Relaxed surfaces of NiZnSb2Li2 (I-42d)

Miller indices refer to the conventional cell with roughly a = 6.0 Å, c = 12.1 Å. A slab's termination, or an adsorbate's site, needn't be the most stable one. Unless it was free, the lattice is the bulk crystal's, which may come from another functional.

A (102) slab with H added as an adsorbate (1 H, 16 Li, 8 Ni, 16 Sb and 8 Zn atoms), relaxed in RPBE with the first 24 atoms held:
49
Lattice="6.2142 0 0 0 17.4146 0 0 0 21.0483" pbc="T T F"
Sb 1.535 4.602 5.689
Sb 1.805 8.759 5.931
Sb 1.36 0.013 5.964
Zn 2.753 2.273 6.102
Li 4.537 4.456 6.06
Li 4.72 8.684 6.063
Sb 1.659 12.871 6.115
Li 4.667 13.096 6.105
Li 4.541 0.019 6.21
Ni 3.071 10.866 6.233
Zn 2.849 15.254 6.199
Ni 2.932 6.596 6.265
Zn 0.15 4.337 8.027
Zn 0.185 8.69 8.13
Sb 4.782 10.983 8.054
Ni 0.141 13.079 8.106
Sb 4.676 2.088 8.201
Sb 4.545 6.562 8.19
Sb 4.868 15.212 8.161
Ni 0.049 17.403 8.173
Li 1.641 10.917 8.293
Li 1.491 2.077 8.433
Li 1.65 6.483 8.379
Li 1.511 15.262 8.488
Li 4.598 0.053 10.112
Li 4.637 4.294 10.073
Li 4.756 13.048 10.181
Sb 1.575 0.047 10.348
Li 4.805 8.663 10.315
Ni 3.166 2.154 10.374
Sb 1.79 4.355 10.398
Ni 3.259 6.49 10.443
Sb 1.693 8.545 10.449
Zn 3.237 10.852 10.437
Sb 1.439 12.969 10.357
Zn 3.262 15.204 10.516
Li 1.44 2.118 12.336
Zn 6.009 4.354 12.33
Ni 6.061 12.909 12.291
Sb 4.818 6.73 12.397
Zn 5.85 17.275 12.442
Ni 0.177 8.664 12.485
Sb 4.973 10.719 12.531
Li 1.429 15.091 12.471
Sb 4.507 2.156 12.565
Li 1.784 6.721 12.734
Li 1.792 10.585 12.829
Sb 4.667 14.917 12.848
H 1.448 8.628 13.399

A (102) slab with H added as an adsorbate (1 H, 16 Li, 8 Ni, 16 Sb and 8 Zn atoms), relaxed in RPBE with the first 24 atoms held:
49
Lattice="6.2142 0 0 0 17.4146 0 0 0 21.0483" pbc="T T F"
Sb 1.535 4.602 5.689
Sb 1.805 8.759 5.931
Sb 1.36 0.013 5.964
Zn 2.753 2.273 6.102
Li 4.537 4.456 6.06
Li 4.72 8.684 6.063
Sb 1.659 12.871 6.115
Li 4.667 13.096 6.105
Li 4.541 0.019 6.21
Ni 3.071 10.866 6.233
Zn 2.849 15.254 6.199
Ni 2.932 6.596 6.265
Zn 0.15 4.337 8.027
Zn 0.185 8.69 8.13
Sb 4.782 10.983 8.054
Ni 0.141 13.079 8.106
Sb 4.676 2.088 8.201
Sb 4.545 6.562 8.19
Sb 4.868 15.212 8.161
Ni 0.049 17.403 8.173
Li 1.641 10.917 8.293
Li 1.491 2.077 8.433
Li 1.65 6.483 8.379
Li 1.511 15.262 8.488
Li 4.61 0.056 10.126
Li 4.753 13.072 10.174
Sb 1.793 4.329 10.287
Li 4.811 4.272 10.33
Li 4.77 8.617 10.282
Sb 1.574 0.079 10.364
Ni 3.172 2.173 10.361
Ni 3.253 6.438 10.415
Zn 3.302 10.833 10.417
Sb 1.438 12.978 10.366
Sb 1.679 8.518 10.513
Zn 3.253 15.228 10.521
Sb 4.83 6.565 12.342
Ni 6.209 8.603 12.346
Ni 6.03 12.927 12.288
Zn 5.917 17.29 12.436
Sb 4.584 2.159 12.478
Li 1.622 10.835 12.473
Li 1.441 15.068 12.498
Sb 4.955 10.728 12.604
Li 1.735 2.428 12.651
Zn 6.158 4.281 12.693
Li 1.766 6.185 12.651
Sb 4.675 14.958 12.843
H 1.316 4.261 13.599

A (102) slab (16 Li, 8 Ni, 16 Sb and 8 Zn atoms), relaxed in RPBE with the first 24 atoms held:
48
Lattice="6.2142 0 0 0 17.4146 0 0 0 21.0483" pbc="T T F"
Sb 1.535 4.602 5.689
Sb 1.805 8.759 5.931
Sb 1.36 0.013 5.964
Zn 2.753 2.273 6.102
Li 4.537 4.456 6.06
Li 4.72 8.684 6.063
Sb 1.659 12.871 6.115
Li 4.667 13.096 6.105
Li 4.541 0.019 6.21
Ni 3.071 10.866 6.233
Zn 2.849 15.254 6.199
Ni 2.932 6.596 6.265
Zn 0.15 4.337 8.027
Zn 0.185 8.69 8.13
Sb 4.782 10.983 8.054
Ni 0.141 13.079 8.106
Sb 4.676 2.088 8.201
Sb 4.545 6.562 8.19
Sb 4.868 15.212 8.161
Ni 0.049 17.403 8.173
Li 1.641 10.917 8.293
Li 1.491 2.077 8.433
Li 1.65 6.483 8.379
Li 1.511 15.262 8.488
Li 4.592 0.055 10.109
Li 4.621 4.287 10.063
Li 4.758 13.067 10.171
Sb 1.566 0.046 10.345
Li 4.754 8.63 10.265
Ni 3.157 2.146 10.373
Sb 1.763 4.339 10.381
Ni 3.25 6.472 10.442
Zn 3.297 10.858 10.413
Sb 1.437 12.989 10.355
Sb 1.671 8.565 10.497
Zn 3.256 15.212 10.521
Li 1.428 2.117 12.335
Zn 5.956 4.296 12.347
Ni 6.184 8.684 12.332
Ni 6.038 12.945 12.281
Li 1.549 6.449 12.418
Sb 4.763 6.68 12.441
Zn 5.853 17.273 12.437
Li 1.611 10.86 12.462
Li 1.43 15.086 12.496
Sb 4.464 2.121 12.581
Sb 4.899 10.785 12.627
Sb 4.642 14.94 12.859
